Relaxed structures from a DFT study of atomic Cl adsorbed on amorphous SiO2 with 4.1 OH per nm²

They can include metastable forms and reference structures, such as a clean host or a free molecule. Learned potentials proposed many of the starting structures, and made any amorphous part.

A slab (ClH12O60Si29, net moment 1 μB), relaxed in r2SCAN+rVV10 with the first 34 atoms held:
102
Lattice="12.0481 0 0 -0.1842 12.0409 0 0 0 28" pbc="T T F"
H 6.495 8.504 5
H 1.397 2.37 5.221
H 5.891 4.253 5.189
H 11.44 11.547 5.236
O 0.269 11.591 5.618
O 0.771 2.226 5.933
O 8.161 3.645 6.092
H 10.633 4.226 6.212
Si 6.606 3.958 6.436
Si 6.571 8.685 6.449
Si 0.771 0.764 6.654
O 7.192 10.182 6.744
H 2.94 4.14 6.884
Si 9.444 3.98 7.027
O 5.941 2.668 7.147
O 7.549 7.546 7.092
O 5.076 8.57 7.086
O 2.237 0.405 7.21
O 6.488 5.182 7.481
O 9.145 0.083 7.704
O 11.695 0.874 7.784
O 9.067 5.368 7.81
O 3.884 10.753 7.875
O 9.703 2.679 7.951
Si 7.654 6.183 7.968
Si 7.948 10.878 8
Si 3.326 0.06 8.346
Si 10.2 1.178 8.301
Si 4.285 9.267 8.312
O 8.806 9.659 8.647
O 2.967 8.441 8.835
O 6.863 11.426 9.101
O 5.329 9.28 9.562
O 2.308 11.819 9.685
Si 3.011 4.295 8.33
O 3 5.89 8.468
O 4.472 1.166 8.662
Si 5.362 2.519 8.667
O 4.386 3.753 8.986
O 1.811 3.573 9.147
O 7.337 6.415 9.542
Si 2.839 7.022 9.579
O 6.529 2.639 9.807
O 10.35 1.085 9.901
Si 9.196 9.479 10.215
O 1.397 6.79 10.286
O 10.69 9.988 10.474
O 11.747 3.256 10.557
O 4.125 7.034 10.582
O 9.065 3.189 10.738
Si 1.315 3.302 10.67
O 9.003 7.969 10.733
Si 7.107 11.497 10.706
Si 10.464 2.353 10.91
Si 4.955 8.404 10.912
O 7.962 0.874 11.033
Si 7.634 2.451 10.978
Si 7.657 7.092 10.969
Si 2.009 0.28 11.139
O 8.178 10.371 11.099
O 1.97 1.912 11.222
O 0.324 11.797 11.34
O 6.404 8 11.481
O 1.712 4.568 11.628
Si 1.166 6.104 11.748
O 5.859 11.362 11.733
Si 11.453 10.558 11.777
O 3.984 9.262 11.868
O 7.932 6.078 12.197
O 11.699 6.11 12.34
O 0.276 9.312 12.311
O 2.74 11.604 12.271
O 10.69 1.819 12.409
O 7.214 2.793 12.514
O 1.95 7.148 12.73
O 10.4 11.189 12.854
Si 3.35 10.267 12.969
Si 1.148 8.431 13.365
Si 5.917 11.357 13.384
Si 10.352 0.645 13.466
O 8.771 0.857 13.806
Si 7.474 1.839 13.817
Si 8.134 6.519 13.757
O 6.228 0.825 13.94
Si 11.289 6.422 13.912
O 2.276 9.467 13.89
O 7.138 10.413 13.907
O 4.551 10.731 13.937
H 8.017 10.807 13.855
O 9.713 6.711 13.996
H 7.288 8.699 14.021
O 7.273 7.758 14.272
O 0.079 7.756 14.381
O 7.544 5.313 14.715
O 11.271 0.724 14.78
H 7.561 3.802 14.93
O 11.719 5.19 14.854
O 7.553 2.815 15.122
H 11.045 4.586 15.192
H 11.05 1.417 15.415
H 6.955 5.674 15.385
Cl 9.649 3.089 16.285

A slab (ClH12O60Si29, net moment 1 μB), relaxed in r2SCAN+rVV10 with the first 34 atoms held:
102
Lattice="12.0481 0 0 -0.1842 12.0409 0 0 0 28" pbc="T T F"
H 6.495 8.504 5
H 1.397 2.37 5.221
H 5.891 4.253 5.189
H 11.44 11.547 5.236
O 0.269 11.591 5.618
O 0.771 2.226 5.933
O 8.161 3.645 6.092
H 10.633 4.226 6.212
Si 6.606 3.958 6.436
Si 6.571 8.685 6.449
Si 0.771 0.764 6.654
O 7.192 10.182 6.744
H 2.94 4.14 6.884
Si 9.444 3.98 7.027
O 5.941 2.668 7.147
O 7.549 7.546 7.092
O 5.076 8.57 7.086
O 2.237 0.405 7.21
O 6.488 5.182 7.481
O 9.145 0.083 7.704
O 11.695 0.874 7.784
O 9.067 5.368 7.81
O 3.884 10.753 7.875
O 9.703 2.679 7.951
Si 7.654 6.183 7.968
Si 7.948 10.878 8
Si 3.326 0.06 8.346
Si 10.2 1.178 8.301
Si 4.285 9.267 8.312
O 8.806 9.659 8.647
O 2.967 8.441 8.835
O 6.863 11.426 9.101
O 5.329 9.28 9.562
O 2.308 11.819 9.685
Si 3.019 4.297 8.329
O 3.012 5.894 8.451
O 4.471 1.165 8.661
Si 5.365 2.516 8.667
O 4.391 3.752 8.978
O 1.816 3.596 9.162
O 7.322 6.417 9.536
Si 2.853 7.018 9.568
O 6.541 2.619 9.796
O 10.351 1.097 9.903
Si 9.195 9.47 10.215
O 1.409 6.778 10.275
O 10.681 9.993 10.503
O 11.736 3.281 10.551
O 4.134 7.026 10.573
Si 1.306 3.308 10.674
O 8.998 7.958 10.715
Si 7.104 11.489 10.704
O 9.048 3.18 10.78
Si 10.461 2.365 10.914
Si 4.961 8.397 10.91
O 7.961 0.861 11.043
Si 7.615 2.434 10.994
Si 7.653 7.077 10.967
Si 2.012 0.277 11.144
O 8.179 10.363 11.104
O 1.943 1.909 11.221
O 0.336 11.775 11.374
O 6.407 7.995 11.49
O 1.696 4.568 11.657
Si 1.182 6.119 11.743
O 5.86 11.32 11.722
O 3.966 9.251 11.85
Si 11.427 10.569 11.815
O 7.948 6.046 12.168
O 11.716 6.136 12.346
O 2.765 11.615 12.268
O 10.733 1.831 12.405
O 0.224 9.307 12.37
O 7.144 2.761 12.521
Cl 4.884 4.027 12.484
O 1.966 7.17 12.714
O 10.367 11.22 12.885
Si 3.371 10.27 12.957
Si 1.173 8.447 13.37
H 8.008 10.391 13.449
Si 5.951 11.272 13.374
Si 10.312 0.7 13.471
Si 8.235 6.45 13.73
O 8.753 0.946 13.808
Si 11.197 6.596 13.837
O 9.704 7.172 13.763
O 7.138 10.261 13.848
O 6.23 0.724 13.944
Si 7.386 1.844 13.89
O 2.281 9.494 13.885
O 4.575 10.671 13.938
H 7.023 8.327 14.129
O 7.112 7.393 14.369
O 0.154 7.746 14.425
O 8.345 5.095 14.626
O 11.264 0.953 14.754
O 11.114 5.305 14.832
H 11.855 4.702 14.925
H 9.251 4.915 14.927
H 7.526 3.702 15.073
O 7.303 2.756 15.188
H 11.202 0.37 15.511

A slab (ClH12O60Si29, net moment 1 μB), relaxed in r2SCAN+rVV10 with the first 34 atoms held:
102
Lattice="12.0481 0 0 -0.1842 12.0409 0 0 0 28" pbc="T T F"
H 6.495 8.504 5
H 1.397 2.37 5.221
H 5.891 4.253 5.189
H 11.44 11.547 5.236
O 0.269 11.591 5.618
O 0.771 2.226 5.933
O 8.161 3.645 6.092
H 10.633 4.226 6.212
Si 6.606 3.958 6.436
Si 6.571 8.685 6.449
Si 0.771 0.764 6.654
O 7.192 10.182 6.744
H 2.94 4.14 6.884
Si 9.444 3.98 7.027
O 5.941 2.668 7.147
O 7.549 7.546 7.092
O 5.076 8.57 7.086
O 2.237 0.405 7.21
O 6.488 5.182 7.481
O 9.145 0.083 7.704
O 11.695 0.874 7.784
O 9.067 5.368 7.81
O 3.884 10.753 7.875
O 9.703 2.679 7.951
Si 7.654 6.183 7.968
Si 7.948 10.878 8
Si 3.326 0.06 8.346
Si 10.2 1.178 8.301
Si 4.285 9.267 8.312
O 8.806 9.659 8.647
O 2.967 8.441 8.835
O 6.863 11.426 9.101
O 5.329 9.28 9.562
O 2.308 11.819 9.685
Si 3.026 4.305 8.326
O 3.047 5.901 8.443
O 4.473 1.162 8.659
Si 5.369 2.512 8.67
O 4.381 3.739 8.991
O 1.801 3.637 9.159
O 7.323 6.421 9.536
Si 2.868 7.017 9.565
O 6.531 2.625 9.808
O 10.358 1.102 9.902
Si 9.197 9.475 10.216
O 1.421 6.749 10.26
O 10.681 10.005 10.501
O 11.729 3.286 10.557
O 4.139 7.031 10.581
Si 1.293 3.301 10.657
O 9.005 7.961 10.711
Si 7.108 11.495 10.705
O 9.043 3.185 10.774
Si 10.449 2.366 10.918
Si 4.965 8.406 10.915
O 7.971 0.866 11.028
Si 7.61 2.438 11.011
Si 7.659 7.084 10.966
Si 2.012 0.279 11.142
O 8.178 10.363 11.103
O 1.958 1.916 11.19
O 0.333 11.794 11.373
O 6.412 8.003 11.489
O 1.705 4.574 11.651
Si 1.176 6.144 11.746
O 5.866 11.332 11.727
O 3.968 9.261 11.85
Si 11.423 10.585 11.814
O 7.942 6.053 12.169
O 11.714 6.151 12.335
O 2.767 11.626 12.268
O 10.726 1.835 12.407
O 0.228 9.327 12.363
O 7.131 2.762 12.52
O 1.966 7.197 12.698
O 10.364 11.231 12.883
Si 3.373 10.281 12.96
Si 1.168 8.467 13.371
Si 5.955 11.288 13.381
Si 10.303 0.709 13.479
H 8.017 10.423 13.492
Si 8.239 6.466 13.73
O 9.701 7.203 13.744
O 8.743 0.94 13.808
Si 11.188 6.608 13.832
Si 7.383 1.861 13.878
O 2.282 9.508 13.886
O 7.137 10.273 13.858
O 4.577 10.68 13.938
O 6.224 0.739 13.952
Cl 1.735 3.687 14.02
H 7.028 8.343 14.137
O 7.107 7.404 14.363
O 0.148 7.759 14.415
O 8.36 5.118 14.63
H 11.828 4.665 14.748
O 11.253 0.956 14.763
O 11.105 5.309 14.806
H 9.275 4.934 14.906
H 7.551 3.71 15.073
O 7.317 2.767 15.184
H 11.104 0.453 15.565

A slab (ClH12O60Si29, net moment 1 μB), relaxed in r2SCAN+rVV10 with the first 34 atoms held:
102
Lattice="12.0481 0 0 -0.1842 12.0409 0 0 0 28" pbc="T T F"
H 6.495 8.504 5
H 1.397 2.37 5.221
H 5.891 4.253 5.189
H 11.44 11.547 5.236
O 0.269 11.591 5.618
O 0.771 2.226 5.933
O 8.161 3.645 6.092
H 10.633 4.226 6.212
Si 6.606 3.958 6.436
Si 6.571 8.685 6.449
Si 0.771 0.764 6.654
O 7.192 10.182 6.744
H 2.94 4.14 6.884
Si 9.444 3.98 7.027
O 5.941 2.668 7.147
O 7.549 7.546 7.092
O 5.076 8.57 7.086
O 2.237 0.405 7.21
O 6.488 5.182 7.481
O 9.145 0.083 7.704
O 11.695 0.874 7.784
O 9.067 5.368 7.81
O 3.884 10.753 7.875
O 9.703 2.679 7.951
Si 7.654 6.183 7.968
Si 7.948 10.878 8
Si 3.326 0.06 8.346
Si 10.2 1.178 8.301
Si 4.285 9.267 8.312
O 8.806 9.659 8.647
O 2.967 8.441 8.835
O 6.863 11.426 9.101
O 5.329 9.28 9.562
O 2.308 11.819 9.685
Si 3.016 4.295 8.33
O 3.013 5.891 8.458
O 4.471 1.165 8.66
Si 5.367 2.515 8.67
O 4.385 3.748 8.987
O 1.808 3.595 9.157
O 7.323 6.42 9.537
Si 2.858 7.02 9.571
O 6.529 2.625 9.812
O 10.353 1.096 9.902
Si 9.203 9.474 10.213
O 1.414 6.782 10.281
O 10.69 9.992 10.497
O 11.73 3.279 10.551
O 4.142 7.028 10.572
Si 1.298 3.308 10.669
O 9.007 7.96 10.714
Si 7.112 11.491 10.703
O 9.043 3.183 10.776
Si 10.453 2.364 10.913
Si 4.956 8.405 10.916
O 7.967 0.863 11.031
Si 7.61 2.435 11.011
Si 7.649 7.1 10.959
Si 2.015 0.279 11.145
O 8.191 10.368 11.102
O 1.945 1.912 11.217
O 0.342 11.772 11.378
O 6.419 8.034 11.478
O 1.692 4.565 11.652
Si 1.185 6.115 11.745
O 5.871 11.32 11.725
O 3.943 9.276 11.818
Si 11.435 10.562 11.812
O 7.914 6.076 12.181
O 2.77 11.631 12.277
O 10.726 1.826 12.403
O 11.72 6.133 12.353
O 0.227 9.295 12.363
O 7.142 2.752 12.527
O 1.968 7.163 12.722
O 10.378 11.209 12.886
Si 3.37 10.275 12.953
Si 1.179 8.447 13.371
Si 5.955 11.272 13.375
Si 10.314 0.691 13.468
H 8.026 10.436 13.495
Si 8.243 6.481 13.723
O 9.71 7.19 13.748
O 8.753 0.912 13.804
Si 11.202 6.602 13.838
O 7.146 10.255 13.847
Si 7.399 1.839 13.874
O 2.278 9.504 13.881
O 4.581 10.661 13.931
O 6.238 0.719 13.954
Cl 4.829 6.76 14.025
H 7.072 8.438 14.104
O 7.172 7.507 14.388
O 0.157 7.748 14.429
O 11.268 0.952 14.749
O 8.299 5.157 14.657
O 11.086 5.319 14.84
H 11.82 4.712 14.958
H 9.195 4.959 14.975
H 7.499 3.698 15.065
O 7.353 2.742 15.186
H 11.202 0.375 15.511
